Relaxed structures: P-3m1 Ti2O(0001) on P-62m TaN(10-10)

2 cells of Ti2O(0001) on 1 of TaN(10-10), with [11-20] along [0001]; the film is strained by +1.7% and −1.5% in the plane and −0.1% along its normal. The learned potential PET-MAD placed the film on the substrate, for up to three pairs of terminations. DFT then relaxed up to 6 Å on each side of the interface, with the rest of the substrate held and the rest of the film rigid, and the same atoms of each slab alone.

The interface (9 N, 6 O, 9 Ta and 12 Ti atoms), relaxed in r2SCAN+rVV10:
36
Lattice="2.905 0 0 0 5.1927 0 0 0 40.32" pbc="T T F"
N 0.005 4.114 6.645
Ta 1.457 2.806 7.026
Ta 0.001 0.018 8.301
N 0.004 2.041 8.39
Ta 1.454 2.6 9.893
N 0.001 4.197 10.095
N 0.001 1.585 11.122
Ta 1.453 0.003 11.363
Ta 0 2.596 12.875
N 0 4.636 12.875
Ta 1.452 5.186 14.384
N 0 1.569 14.613
N 0 4.195 15.655
Ta 1.452 2.59 15.829
N 0 1.972 17.27
Ta 0 5.136 17.519
Ta 1.452 2.561 18.706
N 0 4.027 19.362
Ti 1.453 5.146 20.377
Ti 0 2.617 21.051
Ti 2.904 0.706 22.989
Ti 1.452 3.363 23.186
O 1.452 1.608 24.385
O 2.905 4.258 24.413
Ti 2.905 2.493 25.676
Ti 1.452 5.102 25.674
Ti 2.904 0.819 27.905
Ti 1.452 3.415 27.905
O 1.453 1.673 29.2
O 0 4.269 29.2
Ti 0.003 2.546 30.462
Ti 1.456 5.143 30.462
Ti 2.902 0.847 32.808
Ti 1.449 3.443 32.808
O 1.449 1.74 33.692
O 2.902 4.337 33.692

The slab of P-62m TaN(10-10) alone (9 N and 9 Ta atoms), relaxed in r2SCAN+rVV10:
18
Lattice="2.905 0 0 0 5.1927 0 0 0 25.6" pbc="T T F"
N 0.005 4.114 6.566
Ta 1.457 2.806 6.947
Ta 0.001 0.018 8.222
N 0.004 2.041 8.311
Ta 1.454 2.6 9.814
N 0.001 4.197 10.016
N 0.001 1.585 11.043
Ta 1.453 0.003 11.284
Ta 0 2.596 12.796
N 0 4.636 12.796
Ta 1.452 5.19 14.299
N 0 1.567 14.542
N 0 4.208 15.578
Ta 1.452 2.585 15.759
N 0 1.982 17.21
Ta 0 5.155 17.41
Ta 1.452 2.749 18.61
N 0 3.922 19.12

The strained slab of P-3m1 Ti2O(0001) alone (6 O and 12 Ti atoms), relaxed in r2SCAN+rVV10:
18
Lattice="2.905 0 0 0 5.1927 0 0 0 25.92" pbc="T T F"
Ti 2.903 2.453 6.555
Ti 1.451 5.049 6.555
Ti 2.903 0.761 8.743
Ti 1.451 3.358 8.743
O 1.451 1.624 10.053
O 2.903 4.22 10.053
Ti 2.903 2.485 11.35
Ti 1.451 5.081 11.35
Ti 2.903 0.809 13.573
Ti 1.45 3.406 13.573
O 1.451 1.663 14.869
O 2.904 4.26 14.869
Ti 0.002 2.537 16.131
Ti 1.455 5.133 16.131
Ti 2.9 0.837 18.477
Ti 1.448 3.434 18.477
O 1.448 1.731 19.361
O 2.901 4.327 19.361

The interface (9 N, 6 O, 9 Ta and 12 Ti atoms), relaxed in r2SCAN+rVV10:
36
Lattice="2.905 0 0 0 5.1927 0 0 0 40.32" pbc="T T F"
Ta 1.453 0.236 7.099
N 0.005 1.69 7.074
N 0.002 4.234 8.025
Ta 1.455 2.652 8.363
Ta 0.001 0 9.892
N 0.002 2.042 9.858
Ta 1.453 2.595 11.37
N 0 4.173 11.648
N 0 1.577 12.613
Ta 1.452 0 12.88
N 0 4.612 14.347
Ta 0 2.564 14.418
Ta 1.452 5.154 15.828
N 2.905 1.534 16.221
N 0 4.068 16.978
Ta 1.452 2.599 17.526
Ta 0.001 0.146 18.545
N 2.903 2.138 19.175
Ti 1.45 1.324 20.573
Ti 2.898 3.74 20.575
Ti 2.903 0.297 22.841
Ti 1.45 2.89 22.807
O 2.903 2.041 24.122
O 1.45 4.619 24.122
Ti 1.451 1.175 25.416
Ti 2.903 3.775 25.409
Ti 2.902 0.259 27.637
Ti 1.45 2.855 27.637
O 2.903 2.002 28.932
O 1.451 4.598 28.932
Ti 1.454 1.128 30.195
Ti 0.002 3.725 30.195
Ti 2.9 0.231 32.54
Ti 1.447 2.827 32.54
O 2.9 1.934 33.424
O 1.448 4.53 33.424

The slab of P-62m TaN(10-10) alone (9 N and 9 Ta atoms), relaxed in r2SCAN+rVV10:
18
Lattice="2.905 0 0 0 5.1927 0 0 0 25.6" pbc="T T F"
Ta 1.453 0.236 6.908
N 0.005 1.69 6.883
N 0.002 4.234 7.834
Ta 1.455 2.652 8.172
Ta 0.001 0 9.701
N 0.002 2.042 9.667
Ta 1.453 2.595 11.179
N 0 4.173 11.457
N 0 1.577 12.422
Ta 1.452 0 12.689
Ta 0 2.602 14.177
N 0 4.639 14.186
Ta 1.452 0.011 15.688
N 0 1.584 15.917
N 0 4.208 16.96
Ta 1.452 2.571 17.219
N 0 2.005 18.584
Ta 2.904 0.092 18.662

The interface (9 N, 6 O, 9 Ta and 12 Ti atoms), relaxed in r2SCAN+rVV10:
36
Lattice="2.905 0 0 0 5.1927 0 0 0 40.32" pbc="T T F"
Ta 0.007 2.646 6.79
N 0.003 4.528 6.928
Ta 1.456 5.159 8.284
N 0.003 1.628 8.51
N 0.003 4.198 9.596
Ta 1.455 2.612 9.819
Ta 0.002 0.012 11.335
N 0.002 2.032 11.314
Ta 1.452 2.596 12.826
N 0 4.173 13.093
N 0 1.569 14.041
Ta 1.452 5.191 14.342
Ta 0 2.611 15.787
N 0 4.646 15.845
Ta 1.452 0.04 17.358
N 0 1.582 17.522
Ta 1.452 2.671 18.613
N 0 4.364 18.943
Ti 1.452 0.17 20.366
Ti 2.905 2.933 20.893
Ti 2.904 0.99 22.836
Ti 1.451 3.639 23.033
O 1.452 1.877 24.23
O 2.904 4.53 24.259
Ti 1.452 0.176 25.523
Ti 2.904 2.758 25.525
Ti 2.904 1.084 27.754
Ti 1.451 3.681 27.754
O 1.452 1.938 29.049
O 2.905 4.535 29.049
Ti 1.456 0.215 30.311
Ti 0.003 2.812 30.311
Ti 2.901 1.112 32.657
Ti 1.449 3.708 32.657
O 1.449 2.006 33.541
O 2.901 4.602 33.541

The slab of P-62m TaN(10-10) alone (9 N and 9 Ta atoms), relaxed in r2SCAN+rVV10:
18
Lattice="2.905 0 0 0 5.1927 0 0 0 25.6" pbc="T T F"
Ta 0.007 2.646 6.877
N 0.003 4.528 7.014
Ta 1.456 5.159 8.371
N 0.003 1.628 8.597
N 0.003 4.198 9.682
Ta 1.455 2.612 9.906
Ta 0.002 0.012 11.422
N 0.002 2.032 11.401
Ta 1.452 2.596 12.912
N 0 4.173 13.18
N 0 1.582 14.152
Ta 1.452 0.003 14.398
Ta 0 2.582 15.931
N 0 4.621 15.893
Ta 1.453 0.007 17.382
N 0 1.548 17.748
N 0 4.173 18.598
Ta 1.452 2.715 18.736
